Relaxed surfaces of Ag2CdO4 (I41/a)

Miller indices refer to the conventional cell with roughly a = 5.9 Å, c = 10.0 Å. A slab's termination, or an adsorbate's site, needn't be the most stable one. Unless it was free, the lattice is the bulk crystal's, which may come from another functional.

A (211) slab (20 Ag, 10 Cd and 40 O atoms), relaxed in r2SCAN with the first 23 atoms held:
70
Lattice="6.515 0 0 -1.4285 10.4598 0 0 0 26.4175" pbc="T T F"
Ag 1.219 5.874 11.594
O -0.07 8.553 12.283
O 4.175 4.643 12.397
Cd 0.305 0.231 12.547
O 4.987 1.777 12.555
O 2.786 0.29 12.776
Ag 2.543 3.581 12.864
Ag 5.801 3.581 12.864
Ag 1.829 8.811 12.864
O 2.301 6.871 12.952
O 0.1 5.384 13.174
Cd 4.782 6.93 13.182
O 0.911 2.518 13.332
O 3.728 9.068 13.446
Ag 3.867 1.288 14.135
O 2.578 3.967 14.824
O 0.308 0.057 14.938
Cd 1.524 6.105 15.088
O -0.309 7.651 15.096
O 4.005 6.164 15.317
Ag 4.477 4.224 15.406
Ag 0.505 9.454 15.406
Ag 3.763 9.454 15.406
O 2.257 7.499 7.206
O 0.524 3.628 7.436
O 2.924 4.572 7.412
O 1.333 0.631 7.525
Cd 1.727 9.612 7.627
Ag 2.174 2.52 7.668
Ag 5.403 2.515 7.74
O 4.065 9.399 7.689
Ag 4.15 7.383 7.751
O 4.119 5.175 7.865
O 3.768 1.369 7.978
Cd 1.067 5.816 8.098
O -0.424 7.454 8.39
Ag 0.077 0.015 8.991
O 5.224 2.705 9.802
O 1.46 9.21 9.871
O 2.355 6.355 10.036
O 0.15 4.896 10.215
Cd 4.275 4.879 10.151
Ag 0.633 2.954 10.305
Ag -0.18 8.102 10.302
Ag 3.12 8.183 10.317
O 1.109 1.021 10.391
O 3.957 9.996 10.542
Cd 3.578 1.078 10.616
O 4.719 7.105 10.848
O 2.537 3.217 10.87
O 4.959 2.272 15.518
Cd 0.92 2.4 15.6
O 2.728 0.812 15.719
O 2.139 8.349 15.688
O -0.128 4.483 15.877
Ag 5.133 7.169 16.695
O 3.57 9.671 17.436
O 2.418 3.107 17.595
O 1.541 5.884 17.581
Cd 4.004 1.49 17.684
O -0.183 8.358 17.834
Cd 2.075 8.011 17.94
Ag 3.206 4.88 18.039
Ag -0.112 4.799 18.061
O 4.009 6.696 18.289
Ag -1.16 10.055 18.288
O 4.781 3.765 18.496
Ag 0.875 2.353 18.573
O 1.955 0.573 18.785
O 5.818 1.194 18.969

A (001) slab (12 Ag, 6 Cd and 24 O atoms), relaxed in r2SCAN:
42
Lattice="5.8738 0 0 0 5.8738 0 0 0 29.4582" pbc="T T F"
Ag 2.936 1.403 7.543
O 4.666 0.419 7.892
O 1.206 2.387 7.892
O 4.06 2.99 8.58
Cd 5.873 4.34 8.575
O 1.812 5.69 8.582
Ag 1.375 1.444 9.654
Ag 4.498 1.363 9.654
O 0.968 3.227 10.479
O 4.903 5.454 10.48
Cd 2.936 4.341 11.019
O 1.737 0.454 11.381
O 4.134 2.354 11.38
Ag 0.003 2.886 12.203
Ag 5.868 5.796 12.204
O 1.769 3.405 12.99
O 4.102 5.276 12.99
Cd 2.935 1.404 13.458
O 0.932 0.231 13.947
O 4.938 2.577 13.947
Ag 1.467 4.341 14.729
Ag 4.404 4.341 14.729
O 3.869 0.231 15.511
O 2.001 2.577 15.511
Cd 5.872 1.404 16
O 4.706 3.405 16.468
O 1.165 5.276 16.469
Ag 2.94 2.886 17.255
Ag 2.931 5.796 17.254
O 4.674 0.454 18.077
O 1.197 2.354 18.078
Cd 5.872 4.341 18.44
O 3.905 3.227 18.979
O 1.966 5.454 18.979
Ag 1.561 1.363 19.804
Ag 4.311 1.444 19.804
O 1.123 2.99 20.878
Cd 2.936 4.34 20.883
O 4.749 5.69 20.876
O 1.729 0.419 21.567
O 4.143 2.387 21.566
Ag 5.873 1.403 21.915

A (001) slab (16 Ag, 8 Cd and 32 O atoms), relaxed in r2SCAN with the first 20 atoms held:
56
Lattice="5.8738 0 0 0 5.8738 0 0 0 34.4776" pbc="T T F"
O 0.907 0.296 13.98
O 4.967 2.641 13.98
Ag 1.468 4.405 14.729
Ag 4.405 4.405 14.729
O 3.844 0.296 15.478
O 2.03 2.641 15.478
Cd 0 1.468 15.984
O 4.702 3.498 16.49
O 1.172 5.312 16.49
Ag 2.937 0 17.239
Ag 2.937 2.937 17.239
O 4.702 0.561 17.988
O 1.172 2.376 17.988
Cd 0 4.405 18.494
O 3.844 3.233 19
O 2.03 5.577 19
Ag 1.468 1.468 19.749
Ag 4.405 1.468 19.749
O 0.907 3.233 20.497
O 4.967 5.577 20.497
Ag 2.937 1.457 7.564
O 4.668 0.478 7.912
O 1.205 2.436 7.906
O 4.054 3.047 8.607
Cd 5.873 4.394 8.591
O 1.818 5.741 8.606
Ag 4.497 1.418 9.677
Ag 1.373 1.498 9.672
O 0.962 3.282 10.489
O 4.91 5.508 10.492
Cd 2.935 4.399 11.018
O 1.737 0.515 11.403
O 4.134 2.406 11.408
Ag 0.007 2.946 12.219
Ag 5.865 5.857 12.221
O 1.774 3.483 12.984
O 4.097 5.33 12.986
Cd 2.938 1.468 13.465
Cd 2.938 4.405 21.013
O 1.774 0.546 21.493
O 4.097 2.393 21.491
Ag 0.007 0.009 22.258
Ag 5.865 2.92 22.257
O 1.737 3.452 23.075
O 4.134 5.343 23.07
Cd 2.935 1.462 23.459
O 0.962 0.345 23.989
O 4.91 2.571 23.985
Ag 1.373 4.435 24.806
Ag 4.497 4.355 24.801
O 4.054 0.11 25.871
Cd 5.873 1.457 25.887
O 1.818 2.804 25.872
O 4.668 3.415 26.566
O 1.205 5.373 26.572
Ag 2.937 4.394 26.914
